Relaxed point defects in YGe (Cmcm)

Each is one defect in a periodic cell, named by the atoms that it adds and removes. Nearby atoms may have rearranged, and its site needn't be the most stable one. Unless it was free, the lattice is the bulk crystal's, which may come from another functional.

One Y vacancy (Ge24Y23), relaxed in r2SCAN:
47
Lattice="0 10.7286 0 -6.4285 5.3643 -7.9107 0 -21.4573 15.8213" pbc="T T T"
Ge -4.323 6.226 -4.992
Y -4.297 9.222 -4.973
Y -4.283 1.482 -2.976
Ge -4.26 4.462 -2.972
Y -4.308 -1.489 -0.998
Y -2.131 3.858 -0.96
Ge -4.287 6.268 -0.996
Ge -2.105 0.862 -0.941
Ge -2.177 -0.878 0.989
Y -4.333 1.482 0.989
Ge -4.283 4.44 0.989
Ge 0 4.565 0.989
Y -2.156 6.881 0.989
Y 0 -1.413 2.94
Ge -2.105 0.862 2.919
Y -2.131 3.858 2.938
Ge -4.287 -4.461 2.973
Y -4.308 -1.489 2.975
Ge 0 6.294 2.956
Ge 0 -6.306 4.897
Y -2.145 -3.882 4.935
Ge -2.169 -0.902 4.938
Y 0 1.474 4.935
Y -4.283 -9.247 4.954
Ge -4.26 -6.266 4.95
Ge -2.141 -9.825 6.915
Y -2.12 -6.854 6.913
Ge 0 -4.436 6.902
Y 0 -1.493 6.904
Y -4.297 -12.235 6.95
Ge -4.323 -4.503 6.97
Ge -2.145 -11.653 8.899
Y 0 -9.255 8.899
Y -4.273 -9.212 8.899
Ge 0 -6.262 8.899
Ge -4.251 -6.243 8.899
Y -2.095 -3.882 8.899
Y 0 -12.222 10.895
Ge -2.141 -9.825 10.884
Y -2.12 -6.854 10.886
Ge 0 -4.436 10.897
Ge 0 -17.035 12.902
Y -2.145 -14.611 12.864
Ge -2.169 -11.631 12.861
Y 0 -9.255 12.864
Ge 0 -15.163 14.843
Y 0 -12.142 14.859

One Ge vacancy (Ge23Y24), relaxed in r2SCAN:
47
Lattice="0 10.7286 0 -6.4285 5.3643 -7.9107 0 -21.4573 15.8213" pbc="T T T"
Ge -4.289 6.266 -4.933
Y -4.337 9.242 -4.923
Y -4.313 1.49 -2.958
Ge -4.273 4.455 -2.945
Y -4.281 -1.486 -0.993
Ge -2.14 0.902 -1
Y -2.092 3.878 -1.01
Ge -4.266 6.273 -0.986
Ge -2.137 -0.925 0.989
Y 0 1.416 0.989
Y -4.265 1.497 0.989
Ge -4.224 4.48 0.989
Y -2.092 6.839 0.989
Ge -4.266 -4.456 2.963
Y -4.281 -1.486 2.97
Y 0 -1.508 2.992
Ge -2.14 0.902 2.978
Y -2.092 3.878 2.987
Ge 0 6.205 2.967
Y -4.313 -9.239 4.935
Ge -4.273 -6.274 4.923
Y 0 1.489 4.946
Ge 0 -6.261 4.966
Y -2.115 -3.875 4.953
Ge -2.155 -0.909 4.966
Y -4.337 -12.215 6.901
Ge -2.162 -9.82 6.925
Y -2.148 -6.85 6.918
Ge -4.289 -4.463 6.911
Ge 0 -4.436 6.961
Y 0 -1.466 6.952
Ge -2.205 -11.613 8.899
Y -4.337 -9.254 8.899
Y 0 -9.228 8.899
Ge -4.292 -6.289 8.899
Ge 0 -6.251 8.899
Y -2.163 -3.867 8.899
Y 0 -12.194 10.847
Ge 0 -4.436 10.838
Ge -2.162 -9.82 10.874
Y -2.148 -6.85 10.881
Ge 0 -16.99 12.833
Y -2.115 -14.603 12.846
Ge -2.155 -11.638 12.833
Y 0 -9.24 12.853
Ge 0 -15.253 14.832
Y 0 -12.237 14.807
